Relaxed structures: P-3m1 MgCl2(0001) on P42/ncm AuI(001)

5 cells of MgCl2(0001) on 3 of AuI(001), with [1-100] along [110]; the film is strained by +0.4% and −3.4% in the plane and +2.2% along its normal. The learned potential PET-MAD placed the film on the substrate, for up to three pairs of terminations. DFT then relaxed up to 6 Å on each side of the interface, with the rest of the substrate held and the rest of the film rigid, and the same atoms of each slab alone.

The strained slab of P-3m1 MgCl2(0001) alone (40 Cl and 20 Mg atoms), relaxed in r2SCAN+rVV10:
60
Lattice="4.2777 4.2777 0 -8.5554 4.2777 0 0 0 33.6" pbc="T T F"
Cl -0.112 0.275 6.543
Cl -2.678 2.841 6.543
Cl 0.744 3.697 6.543
Cl -5.245 5.408 6.543
Cl -1.823 6.264 6.543
Mg -0.69 2.265 7.939
Mg 2.732 3.121 7.939
Mg -6.679 3.976 7.939
Mg -3.257 4.832 7.939
Mg 0.165 5.687 7.939
Cl 1.3 1.685 9.325
Cl -4.689 3.396 9.325
Cl -1.267 4.252 9.325
Cl 2.155 5.107 9.325
Cl -3.834 6.818 9.325
Cl -0.166 0.222 12.419
Cl -2.733 2.788 12.419
Cl 0.689 3.644 12.419
Cl -5.3 5.355 12.419
Cl -1.877 6.21 12.419
Mg -0.745 2.209 13.814
Mg 2.677 3.065 13.814
Mg -6.734 3.921 13.814
Mg -3.312 4.776 13.814
Mg 0.11 5.632 13.814
Cl 1.241 1.629 15.205
Cl -4.747 3.341 15.205
Cl -1.325 4.196 15.205
Cl 2.097 5.052 15.205
Cl -3.892 6.763 15.205
Cl -0.166 0.222 18.391
Cl -2.733 2.788 18.391
Cl 0.689 3.644 18.391
Cl -5.3 5.355 18.391
Cl -1.877 6.21 18.391
Mg -0.745 2.209 19.785
Mg 2.677 3.065 19.785
Mg -6.734 3.921 19.785
Mg -3.312 4.776 19.785
Mg 0.11 5.632 19.785
Cl 1.241 1.629 21.176
Cl -4.747 3.341 21.176
Cl -1.325 4.196 21.176
Cl 2.097 5.052 21.176
Cl -3.892 6.763 21.176
Cl -0.221 0.169 24.272
Cl -2.788 2.736 24.272
Cl 0.634 3.591 24.272
Cl -5.354 5.303 24.272
Cl -1.932 6.158 24.272
Mg -0.8 2.159 25.662
Mg 2.622 3.014 25.662
Mg -6.789 3.87 25.662
Mg -3.367 4.726 25.662
Mg 0.055 5.581 25.662
Cl 1.189 1.579 27.057
Cl -4.8 3.29 27.057
Cl -1.378 4.146 27.057
Cl 2.045 5.001 27.057
Cl -3.944 6.712 27.057
